Relaxed structures from a DFT study of the reaction O-Hf(OEt)3* → O-Hf(OH)(OEt)2* + CH2=CH2 (alkene elimination; following O-H* + Hf(OEt)4 → O-Hf(OEt)3* + EtOH; the grafted Hf is bonded to one O and one OH of the surface) on α-cristobalite SiO2(101) with 4.9 single silanols per nm²

They can include metastable forms and reference structures, such as a clean host or a free molecule. Learned potentials proposed many of the starting structures, and made any amorphous part.

A slab (C4H26HfO67Si32), relaxed in r2SCAN+rVV10 with the first 40 atoms held:
130
Lattice="12.8567 0 0 -2.0524 12.6918 0 0 0 25" pbc="T T F"
H 7.08 2.814 6
H 3.353 5.987 6
H -0.375 9.16 6
H 8.755 12.333 6
H 1.73 0.184 6.474
H 10.859 3.357 6.474
H 7.132 6.53 6.474
H 3.405 9.703 6.474
O 5.86 1.102 7.332
O 2.133 4.275 7.332
O 11.262 7.448 7.332
O 7.535 10.621 7.332
Si 6.589 2.542 7.355
Si 2.862 5.715 7.355
Si -0.866 8.888 7.355
Si 8.264 12.061 7.355
Si 2.254 0.294 7.843
O 9.266 0.518 7.774
Si 11.383 3.467 7.843
O 5.539 3.691 7.774
Si 7.656 6.64 7.843
O 1.812 6.864 7.774
Si 3.929 9.813 7.843
O 10.942 10.037 7.774
O 0 2.816 7.898
O 9.129 5.989 7.898
O 5.402 9.162 7.898
O 1.675 12.335 7.898
Si 5.232 0.017 8.345
O 2.383 1.84 8.29
Si 1.505 3.19 8.345
O 11.512 5.013 8.29
Si 10.634 6.363 8.345
O 7.785 8.186 8.29
Si 6.907 9.536 8.345
O 4.058 11.358 8.29
O 7.806 2.577 8.414
O 4.078 5.75 8.414
O 0.351 8.923 8.414
O 9.48 12.096 8.414
Si 9.107 1.719 8.852
O 10.407 2.677 8.864
Si 5.378 4.892 8.852
O 6.679 5.85 8.863
Si 1.65 8.062 8.85
O 2.951 9.02 8.863
Si 10.782 11.237 8.854
O -0.776 12.197 8.863
O 5.219 0.681 9.816
O 1.521 3.842 9.817
O 10.653 7.005 9.824
O 6.911 10.184 9.827
O 5.205 4.312 10.35
O 1.46 7.448 10.33
O 8.937 1.142 10.355
O 10.604 10.657 10.351
O 0.064 2.195 11.248
Si 4.549 0.463 11.266
Si 0.844 3.615 11.257
O 9.18 5.373 11.258
Si 9.979 6.782 11.267
O 5.462 8.542 11.264
Si 6.258 9.948 11.28
O 1.723 11.737 11.258
O 3.555 1.678 11.637
O -0.179 4.824 11.579
O 8.974 8.002 11.593
O 5.244 11.156 11.645
Si 9.419 1.374 11.886
Si 5.672 4.547 11.883
Si 1.941 7.693 11.858
Si 11.095 10.877 11.883
O 3.408 7.072 12.119
O -0.299 10.259 12.141
O 10.882 0.766 12.169
O 9.522 2.943 12.242
O 7.136 3.924 12.162
O 5.808 6.117 12.228
O 2.071 9.265 12.162
O -1.649 12.45 12.23
O 5.758 0.499 12.35
Si 12.438 1.136 12.384
O 1.997 3.655 12.386
Si 8.683 4.314 12.386
O 11.135 6.802 12.4
Si 4.946 7.474 12.379
O 7.428 9.979 12.397
Si 1.258 10.646 12.38
Si -0.392 5.941 12.735
Si 8.755 9.12 12.747
Si 5.011 12.333 12.721
O 8.356 0.598 12.838
Si 3.322 2.813 12.782
O 4.609 3.798 12.84
O 0.881 6.935 12.823
O 10.027 10.114 12.835
O 1.602 11.235 13.821
O -0.162 1.792 13.853
O 8.92 4.966 13.862
O 5.139 8.116 13.859
H 0.755 1.783 14.166
O 2.975 2.178 14.223
H 9.835 4.942 14.177
O -0.738 5.218 14.155
H 6.04 8.122 14.206
O 8.415 8.403 14.169
O 4.608 11.705 14.191
H 6.347 2.15 14.343
H 8.816 7.545 14.343
H -0.292 4.388 14.352
H 5.053 10.935 14.569
H 3.718 1.783 14.756
H -1.076 11.973 14.967
C 6.14 1.912 15.393
O 5.018 1.036 15.452
H -0.919 10.299 15.509
Hf 2.541 11.797 15.462
H 7.02 1.396 15.794
H 5.003 3.706 15.753
C -1.194 11.307 15.825
H 6.732 3.851 16.091
H 10.61 11.304 16.113
C 5.87 3.185 16.164
O 3.76 10.517 16.324
O 1.032 11.79 16.62
H 3.591 9.898 17.034
C -0.326 11.768 16.979
H 5.681 2.969 17.217
H 1.434 0.083 17.299
H -0.449 11.102 17.841
